Relaxed structures from a DFT study of the reaction SiH3CH3(g) → SiH2CH3* + H* (dissociative adsorption; SiH2CH3 goes to the C atom and H to the Si atom) at an atom of a step's edge and a top atom bonded to it (bare C and bare Si) on otherwise H-covered 4H-SiC(0001) with bilayer steps

They can include metastable forms and reference structures, such as a clean host or a free molecule. Learned potentials proposed many of the starting structures, and made any amorphous part.

A slab (C81H68Si81), relaxed in r2SCAN+rVV10 with the first 96 atoms held:
230
Lattice="12.2996 0 0 0 21.3035 0 0 0 25" pbc="T T F"
H 0 1.775 6
H 3.075 1.775 6
H 6.15 1.775 6
H 9.225 1.775 6
H 1.537 4.438 6
H 4.612 4.438 6
H 7.687 4.438 6
H 10.762 4.438 6
H 0 7.101 6
H 3.075 7.101 6
H 6.15 7.101 6
H 9.225 7.101 6
H 1.537 9.764 6
H 4.612 9.764 6
H 7.687 9.764 6
H 10.762 9.764 6
H 0 12.427 6
H 3.075 12.427 6
H 6.15 12.427 6
H 9.225 12.427 6
H 1.537 15.09 6
H 4.612 15.09 6
H 7.687 15.09 6
H 10.762 15.09 6
H 0 17.753 6
H 3.075 17.753 6
H 6.15 17.753 6
H 9.225 17.753 6
H 1.537 20.416 6
H 4.612 20.416 6
H 7.687 20.416 6
H 10.762 20.416 6
C 0 1.775 7.08
C 3.075 1.775 7.08
C 6.15 1.775 7.08
C 9.225 1.775 7.08
C 1.537 4.438 7.08
C 4.612 4.438 7.08
C 7.687 4.438 7.08
C 10.762 4.438 7.08
C 0 7.101 7.08
C 3.075 7.101 7.08
C 6.15 7.101 7.08
C 9.225 7.101 7.08
C 1.537 9.764 7.08
C 4.612 9.764 7.08
C 7.687 9.764 7.08
C 10.762 9.764 7.08
C 0 12.427 7.08
C 3.075 12.427 7.08
C 6.15 12.427 7.08
C 9.225 12.427 7.08
C 1.537 15.09 7.08
C 4.612 15.09 7.08
C 7.687 15.09 7.08
C 10.762 15.09 7.08
C 0 17.753 7.08
C 3.075 17.753 7.08
C 6.15 17.753 7.08
C 9.225 17.753 7.08
C 1.537 20.416 7.08
C 4.612 20.416 7.08
C 7.687 20.416 7.08
C 10.762 20.416 7.08
Si 0 0 7.707
Si 3.075 0 7.707
Si 6.15 0 7.707
Si 9.225 0 7.707
Si 1.537 2.663 7.707
Si 4.612 2.663 7.707
Si 7.687 2.663 7.707
Si 10.762 2.663 7.707
Si 0 5.326 7.707
Si 3.075 5.326 7.707
Si 6.15 5.326 7.707
Si 9.225 5.326 7.707
Si 1.537 7.989 7.707
Si 4.612 7.989 7.707
Si 7.687 7.989 7.707
Si 10.762 7.989 7.707
Si 0 10.652 7.707
Si 3.075 10.652 7.707
Si 6.15 10.652 7.707
Si 9.225 10.652 7.707
Si 1.537 13.315 7.707
Si 4.612 13.315 7.707
Si 7.687 13.315 7.707
Si 10.762 13.315 7.707
Si 0 15.978 7.707
Si 3.075 15.978 7.707
Si 6.15 15.978 7.707
Si 9.225 15.978 7.707
Si 1.537 18.641 7.707
Si 4.612 18.641 7.707
Si 7.687 18.641 7.707
Si 10.762 18.641 7.707
C 0 0.007 9.546
C 3.075 0.007 9.547
C 6.15 0.007 9.547
C 9.225 0.007 9.547
C 1.537 2.65 9.578
C 4.613 2.65 9.579
C 7.687 2.651 9.58
C 10.762 2.65 9.579
C 0 5.298 9.602
C 3.074 5.297 9.6
C 6.15 5.296 9.606
C 9.225 5.298 9.603
C 1.537 7.969 9.602
C 4.61 7.974 9.59
C 7.687 7.967 9.602
C 10.762 7.969 9.604
C 0 10.645 9.609
C 3.074 10.647 9.608
C 6.152 10.647 9.607
C 9.229 10.645 9.609
C 1.537 13.322 9.593
C 4.613 13.319 9.599
C 7.688 13.322 9.593
C 10.762 13.321 9.596
C 0 15.996 9.6
C 3.075 15.995 9.6
C 6.15 15.995 9.6
C 9.225 15.996 9.6
C 1.538 18.677 9.65
C 7.687 18.678 9.65
C 10.762 18.677 9.65
C 4.613 18.677 9.65
Si 0 1.757 10.172
Si 3.074 1.757 10.172
Si 6.15 1.758 10.172
Si 9.225 1.757 10.172
Si 1.538 4.402 10.23
Si 4.608 4.402 10.231
Si 7.689 4.401 10.233
Si 10.764 4.401 10.23
Si 0.004 7.068 10.234
Si 3.078 7.071 10.234
Si 6.138 7.07 10.214
Si 9.227 7.067 10.232
Si 1.543 9.747 10.245
Si 7.688 9.749 10.215
Si 10.767 9.745 10.243
Si 0.003 12.429 10.205
Si 3.075 12.426 10.219
Si 6.151 12.428 10.215
Si 9.224 12.433 10.203
Si 1.538 15.098 10.213
Si 4.613 15.098 10.215
Si 7.687 15.099 10.213
Si 10.762 15.101 10.213
Si 0 17.771 10.244
Si 3.075 17.77 10.244
Si 6.15 17.771 10.244
Si 9.225 17.772 10.244
Si 4.609 9.764 10.294
Si 1.538 20.496 10.257
Si 4.612 20.497 10.257
Si 7.687 20.497 10.257
Si 10.762 20.496 10.256
H 3.057 12.479 11.706
H 6.175 12.479 11.703
H 9.221 12.461 11.697
H 12.298 12.464 11.697
H 1.536 15.094 11.703
H 4.614 15.098 11.705
H 7.688 15.089 11.704
H 10.762 15.094 11.704
H 0 17.737 11.736
H 3.075 17.737 11.736
H 6.15 17.736 11.736
H 9.225 17.737 11.736
C -0.001 1.587 12.048
C 3.075 1.589 12.048
C 6.15 1.59 12.049
C 9.225 1.588 12.049
C 1.535 4.292 12.118
C 4.613 4.298 12.121
C 7.69 4.295 12.122
C 10.762 4.296 12.119
C 0 6.994 12.122
C 3.066 6.992 12.119
C 6.159 6.989 12.139
C 9.227 6.995 12.124
C 1.542 9.638 12.117
C 7.688 9.637 12.11
C 10.762 9.637 12.123
C 4.606 9.661 12.121
Si 1.538 0.52 12.346
Si 4.612 0.521 12.347
Si 7.687 0.521 12.347
Si 10.763 0.519 12.346
Si 6.087 8.81 12.504
H 1.549 10.655 12.534
H 7.654 10.664 12.493
H 10.765 10.654 12.541
Si 0.001 3.363 12.719
Si 3.073 3.365 12.719
Si 6.149 3.366 12.721
Si 9.228 3.362 12.721
Si 1.54 6.089 12.732
Si 4.595 6.092 12.73
Si 7.698 6.084 12.738
Si 10.769 6.088 12.734
Si 0.012 8.773 12.749
Si 3.116 8.805 12.728
Si 9.226 8.769 12.741
H 1.538 21.204 13.698
H 4.613 21.205 13.699
H 7.687 21.206 13.699
H 10.762 21.201 13.698
H 9.227 3.35 14.212
H 12.298 3.349 14.21
H 3.074 3.351 14.21
H 6.15 3.353 14.212
H 1.533 6.089 14.225
H 4.615 6.103 14.225
H 7.695 6.098 14.232
H 10.761 6.097 14.227
H 3.074 8.755 14.222
H 9.196 8.79 14.237
H 12.298 8.773 14.241
H 5.887 11.575 14.199
H 6.201 8.628 14.292
H 7.568 11.408 14.76
C 6.521 11.283 15.039
Si 6.154 9.541 15.541
H 6.312 11.951 15.877
H 4.788 9.335 16.058
H 7.17 8.923 16.419

A slab (C81H68Si81), relaxed in r2SCAN+rVV10 with the first 96 atoms held:
230
Lattice="12.2996 0 0 0 21.3035 0 0 0 25" pbc="T T F"
H 0 1.775 6
H 3.075 1.775 6
H 6.15 1.775 6
H 9.225 1.775 6
H 1.537 4.438 6
H 4.612 4.438 6
H 7.687 4.438 6
H 10.762 4.438 6
H 0 7.101 6
H 3.075 7.101 6
H 6.15 7.101 6
H 9.225 7.101 6
H 1.537 9.764 6
H 4.612 9.764 6
H 7.687 9.764 6
H 10.762 9.764 6
H 0 12.427 6
H 3.075 12.427 6
H 6.15 12.427 6
H 9.225 12.427 6
H 1.537 15.09 6
H 4.612 15.09 6
H 7.687 15.09 6
H 10.762 15.09 6
H 0 17.753 6
H 3.075 17.753 6
H 6.15 17.753 6
H 9.225 17.753 6
H 1.537 20.416 6
H 4.612 20.416 6
H 7.687 20.416 6
H 10.762 20.416 6
C 0 1.775 7.08
C 3.075 1.775 7.08
C 6.15 1.775 7.08
C 9.225 1.775 7.08
C 1.537 4.438 7.08
C 4.612 4.438 7.08
C 7.687 4.438 7.08
C 10.762 4.438 7.08
C 0 7.101 7.08
C 3.075 7.101 7.08
C 6.15 7.101 7.08
C 9.225 7.101 7.08
C 1.537 9.764 7.08
C 4.612 9.764 7.08
C 7.687 9.764 7.08
C 10.762 9.764 7.08
C 0 12.427 7.08
C 3.075 12.427 7.08
C 6.15 12.427 7.08
C 9.225 12.427 7.08
C 1.537 15.09 7.08
C 4.612 15.09 7.08
C 7.687 15.09 7.08
C 10.762 15.09 7.08
C 0 17.753 7.08
C 3.075 17.753 7.08
C 6.15 17.753 7.08
C 9.225 17.753 7.08
C 1.537 20.416 7.08
C 4.612 20.416 7.08
C 7.687 20.416 7.08
C 10.762 20.416 7.08
Si 0 0 7.707
Si 3.075 0 7.707
Si 6.15 0 7.707
Si 9.225 0 7.707
Si 1.537 2.663 7.707
Si 4.612 2.663 7.707
Si 7.687 2.663 7.707
Si 10.762 2.663 7.707
Si 0 5.326 7.707
Si 3.075 5.326 7.707
Si 6.15 5.326 7.707
Si 9.225 5.326 7.707
Si 1.537 7.989 7.707
Si 4.612 7.989 7.707
Si 7.687 7.989 7.707
Si 10.762 7.989 7.707
Si 0 10.652 7.707
Si 3.075 10.652 7.707
Si 6.15 10.652 7.707
Si 9.225 10.652 7.707
Si 1.537 13.315 7.707
Si 4.612 13.315 7.707
Si 7.687 13.315 7.707
Si 10.762 13.315 7.707
Si 0 15.978 7.707
Si 3.075 15.978 7.707
Si 6.15 15.978 7.707
Si 9.225 15.978 7.707
Si 1.537 18.641 7.707
Si 4.612 18.641 7.707
Si 7.687 18.641 7.707
Si 10.762 18.641 7.707
C 0 0.007 9.547
C 3.075 0.007 9.547
C 6.15 0.007 9.547
C 9.225 0.007 9.547
C 1.537 2.65 9.579
C 10.762 2.65 9.579
C 4.613 2.65 9.58
C 7.687 2.651 9.58
C 0 5.298 9.602
C 3.074 5.297 9.601
C 6.15 5.295 9.605
C 9.225 5.297 9.603
C 1.537 7.969 9.602
C 4.609 7.974 9.59
C 7.688 7.968 9.602
C 10.762 7.969 9.604
C 0 10.644 9.61
C 3.073 10.647 9.608
C 6.152 10.647 9.607
C 9.229 10.646 9.609
C 1.538 13.322 9.593
C 4.613 13.319 9.598
C 7.688 13.322 9.593
C 10.762 13.321 9.596
C 0 15.996 9.6
C 3.075 15.995 9.6
C 6.15 15.995 9.6
C 9.225 15.996 9.6
C 1.538 18.677 9.65
C 10.762 18.677 9.65
C 4.613 18.677 9.65
C 7.687 18.678 9.65
Si 0 1.756 10.172
Si 3.074 1.757 10.172
Si 6.15 1.757 10.172
Si 9.225 1.757 10.172
Si 1.538 4.402 10.23
Si 4.608 4.402 10.231
Si 7.689 4.401 10.232
Si 10.764 4.401 10.23
Si 0.004 7.068 10.234
Si 3.078 7.071 10.234
Si 6.138 7.07 10.212
Si 9.226 7.067 10.23
Si 1.544 9.747 10.246
Si 10.767 9.746 10.244
Si 7.688 9.752 10.218
Si 0.003 12.43 10.205
Si 3.075 12.426 10.22
Si 6.15 12.428 10.217
Si 9.223 12.433 10.204
Si 1.538 15.098 10.213
Si 4.613 15.097 10.215
Si 7.687 15.099 10.213
Si 10.762 15.101 10.213
Si 0 17.771 10.244
Si 3.075 17.77 10.244
Si 6.15 17.77 10.244
Si 9.225 17.771 10.244
Si 4.609 9.765 10.293
Si 1.538 20.496 10.256
Si 4.612 20.496 10.257
Si 7.687 20.496 10.256
Si 10.762 20.496 10.256
H 3.057 12.478 11.706
H 6.173 12.477 11.705
H 9.221 12.46 11.698
H 12.298 12.464 11.697
H 1.536 15.094 11.703
H 4.614 15.099 11.705
H 7.689 15.093 11.704
H 10.762 15.094 11.704
H 0 17.737 11.736
H 3.075 17.737 11.736
H 6.15 17.737 11.736
H 9.225 17.737 11.736
C -0.001 1.587 12.048
C 3.075 1.589 12.048
C 6.15 1.59 12.049
C 9.225 1.588 12.049
C 1.535 4.292 12.118
C 4.613 4.297 12.121
C 7.69 4.294 12.123
C 10.762 4.295 12.119
C 0 6.994 12.122
C 3.066 6.992 12.12
C 6.158 6.988 12.134
C 9.227 6.993 12.122
C 1.543 9.637 12.12
C 7.689 9.637 12.115
C 10.762 9.636 12.124
C 4.605 9.659 12.119
Si 1.538 0.52 12.346
Si 4.612 0.521 12.346
Si 7.687 0.52 12.346
Si 10.763 0.518 12.346
Si 6.085 8.811 12.502
H 1.549 10.655 12.535
H 7.653 10.659 12.513
H 10.761 10.652 12.543
Si 0.001 3.362 12.719
Si 3.072 3.365 12.719
Si 6.149 3.365 12.72
Si 9.228 3.362 12.72
Si 1.541 6.089 12.732
Si 4.596 6.093 12.728
Si 7.697 6.084 12.733
Si 10.768 6.087 12.733
Si 0.013 8.773 12.75
Si 3.119 8.805 12.731
Si 9.226 8.767 12.739
H 1.538 21.204 13.698
H 4.613 21.206 13.699
H 7.687 21.206 13.7
H 10.762 21.201 13.698
H 12.297 3.349 14.21
H 3.075 3.351 14.21
H 6.15 3.354 14.212
H 9.227 3.35 14.212
H 1.534 6.089 14.225
H 4.622 6.107 14.224
H 7.692 6.102 14.229
H 10.757 6.098 14.226
H 3.085 8.752 14.226
H 9.202 8.775 14.236
H 12.297 8.771 14.242
H 6.146 8.578 14.283
H 7.108 10.562 15.19
Si 6.313 9.382 15.587
H 4.933 9.752 15.955
H 8.15 7.987 16.447
C 7.148 8.247 16.787
H 6.573 7.329 16.911
H 7.227 8.736 17.761

A slab (C81H68Si81), relaxed in r2SCAN+rVV10 with the first 96 atoms held:
230
Lattice="12.2996 0 0 0 21.3035 0 0 0 25" pbc="T T F"
H 0 1.775 6
H 3.075 1.775 6
H 6.15 1.775 6
H 9.225 1.775 6
H 1.537 4.438 6
H 4.612 4.438 6
H 7.687 4.438 6
H 10.762 4.438 6
H 0 7.101 6
H 3.075 7.101 6
H 6.15 7.101 6
H 9.225 7.101 6
H 1.537 9.764 6
H 4.612 9.764 6
H 7.687 9.764 6
H 10.762 9.764 6
H 0 12.427 6
H 3.075 12.427 6
H 6.15 12.427 6
H 9.225 12.427 6
H 1.537 15.09 6
H 4.612 15.09 6
H 7.687 15.09 6
H 10.762 15.09 6
H 0 17.753 6
H 3.075 17.753 6
H 6.15 17.753 6
H 9.225 17.753 6
H 1.537 20.416 6
H 4.612 20.416 6
H 7.687 20.416 6
H 10.762 20.416 6
C 0 1.775 7.08
C 3.075 1.775 7.08
C 6.15 1.775 7.08
C 9.225 1.775 7.08
C 1.537 4.438 7.08
C 4.612 4.438 7.08
C 7.687 4.438 7.08
C 10.762 4.438 7.08
C 0 7.101 7.08
C 3.075 7.101 7.08
C 6.15 7.101 7.08
C 9.225 7.101 7.08
C 1.537 9.764 7.08
C 4.612 9.764 7.08
C 7.687 9.764 7.08
C 10.762 9.764 7.08
C 0 12.427 7.08
C 3.075 12.427 7.08
C 6.15 12.427 7.08
C 9.225 12.427 7.08
C 1.537 15.09 7.08
C 4.612 15.09 7.08
C 7.687 15.09 7.08
C 10.762 15.09 7.08
C 0 17.753 7.08
C 3.075 17.753 7.08
C 6.15 17.753 7.08
C 9.225 17.753 7.08
C 1.537 20.416 7.08
C 4.612 20.416 7.08
C 7.687 20.416 7.08
C 10.762 20.416 7.08
Si 0 0 7.707
Si 3.075 0 7.707
Si 6.15 0 7.707
Si 9.225 0 7.707
Si 1.537 2.663 7.707
Si 4.612 2.663 7.707
Si 7.687 2.663 7.707
Si 10.762 2.663 7.707
Si 0 5.326 7.707
Si 3.075 5.326 7.707
Si 6.15 5.326 7.707
Si 9.225 5.326 7.707
Si 1.537 7.989 7.707
Si 4.612 7.989 7.707
Si 7.687 7.989 7.707
Si 10.762 7.989 7.707
Si 0 10.652 7.707
Si 3.075 10.652 7.707
Si 6.15 10.652 7.707
Si 9.225 10.652 7.707
Si 1.537 13.315 7.707
Si 4.612 13.315 7.707
Si 7.687 13.315 7.707
Si 10.762 13.315 7.707
Si 0 15.978 7.707
Si 3.075 15.978 7.707
Si 6.15 15.978 7.707
Si 9.225 15.978 7.707
Si 1.537 18.641 7.707
Si 4.612 18.641 7.707
Si 7.687 18.641 7.707
Si 10.762 18.641 7.707
C 0 0.006 9.546
C 3.075 0.007 9.547
C 6.15 0.007 9.547
C 9.225 0.007 9.547
C 1.537 2.649 9.578
C 10.762 2.65 9.579
C 4.613 2.65 9.579
C 7.687 2.651 9.58
C 0 5.297 9.602
C 3.074 5.297 9.6
C 6.15 5.296 9.606
C 9.225 5.297 9.602
C 1.537 7.969 9.602
C 4.609 7.973 9.588
C 7.687 7.969 9.604
C 10.762 7.969 9.603
C 0 10.645 9.609
C 3.073 10.647 9.607
C 6.153 10.647 9.607
C 9.229 10.646 9.611
C 1.537 13.322 9.593
C 4.613 13.319 9.598
C 7.688 13.322 9.593
C 10.763 13.321 9.595
C 0 15.996 9.6
C 3.075 15.995 9.6
C 6.15 15.995 9.6
C 9.225 15.996 9.6
C 1.538 18.677 9.65
C 4.613 18.677 9.65
C 7.687 18.677 9.65
C 10.762 18.677 9.649
Si 0 1.756 10.172
Si 3.074 1.757 10.171
Si 6.149 1.757 10.172
Si 9.225 1.757 10.172
Si 1.538 4.401 10.23
Si 4.608 4.401 10.23
Si 7.689 4.401 10.232
Si 10.764 4.401 10.229
Si 0.004 7.068 10.233
Si 3.079 7.071 10.233
Si 6.138 7.071 10.214
Si 9.227 7.066 10.23
Si 1.544 9.747 10.246
Si 10.767 9.746 10.243
Si 7.688 9.752 10.221
Si 0.003 12.43 10.205
Si 3.075 12.426 10.219
Si 6.15 12.428 10.217
Si 9.224 12.434 10.204
Si 1.538 15.098 10.213
Si 4.612 15.097 10.215
Si 7.687 15.1 10.212
Si 10.763 15.101 10.213
Si 0 17.771 10.244
Si 3.075 17.77 10.244
Si 6.15 17.77 10.244
Si 9.225 17.772 10.244
Si 4.608 9.764 10.288
Si 1.538 20.496 10.256
Si 4.613 20.496 10.257
Si 7.687 20.497 10.256
Si 10.762 20.496 10.256
H 3.057 12.477 11.706
H 6.173 12.477 11.705
H 9.223 12.462 11.698
H 12.298 12.464 11.697
H 1.536 15.094 11.703
H 4.613 15.099 11.705
H 7.689 15.093 11.703
H 10.762 15.094 11.704
H 0 17.737 11.736
H 3.075 17.737 11.736
H 6.15 17.737 11.736
H 9.225 17.737 11.736
C -0.001 1.587 12.048
C 3.075 1.589 12.048
C 6.15 1.59 12.049
C 9.225 1.588 12.049
C 1.535 4.292 12.118
C 4.613 4.297 12.119
C 7.689 4.295 12.123
C 10.763 4.294 12.118
C 0 6.994 12.122
C 3.066 6.992 12.119
C 6.158 6.991 12.139
C 9.227 6.992 12.12
C 1.544 9.637 12.121
C 7.688 9.639 12.124
C 10.763 9.636 12.122
C 4.604 9.66 12.11
Si 1.538 0.52 12.346
Si 4.612 0.52 12.346
Si 7.687 0.52 12.346
Si 10.762 0.518 12.346
Si 6.082 8.814 12.504
H 1.551 10.655 12.536
H 7.654 10.664 12.516
H 10.764 10.652 12.541
Si 0.001 3.362 12.719
Si 3.073 3.365 12.718
Si 6.148 3.365 12.72
Si 9.228 3.362 12.72
Si 1.54 6.089 12.731
Si 4.595 6.091 12.728
Si 7.697 6.085 12.735
Si 10.768 6.086 12.732
Si 0.012 8.772 12.749
Si 3.122 8.805 12.723
Si 9.23 8.764 12.742
H 1.538 21.203 13.698
H 4.613 21.205 13.698
H 7.687 21.204 13.699
H 10.761 21.202 13.698
H 12.297 3.349 14.21
H 3.075 3.352 14.209
H 6.149 3.354 14.211
H 9.228 3.35 14.211
H 1.534 6.09 14.224
H 4.614 6.1 14.223
H 7.695 6.102 14.231
H 10.759 6.097 14.225
H 3.104 8.751 14.222
H 9.22 8.765 14.235
H 12.297 8.772 14.241
H 6.157 8.63 14.312
H 4.931 10.433 15.307
Si 5.82 9.31 15.658
H 7.941 10.561 15.784
H 5.124 8.248 16.415
C 7.427 9.835 16.415
H 8.091 8.986 16.576
H 7.23 10.306 17.381
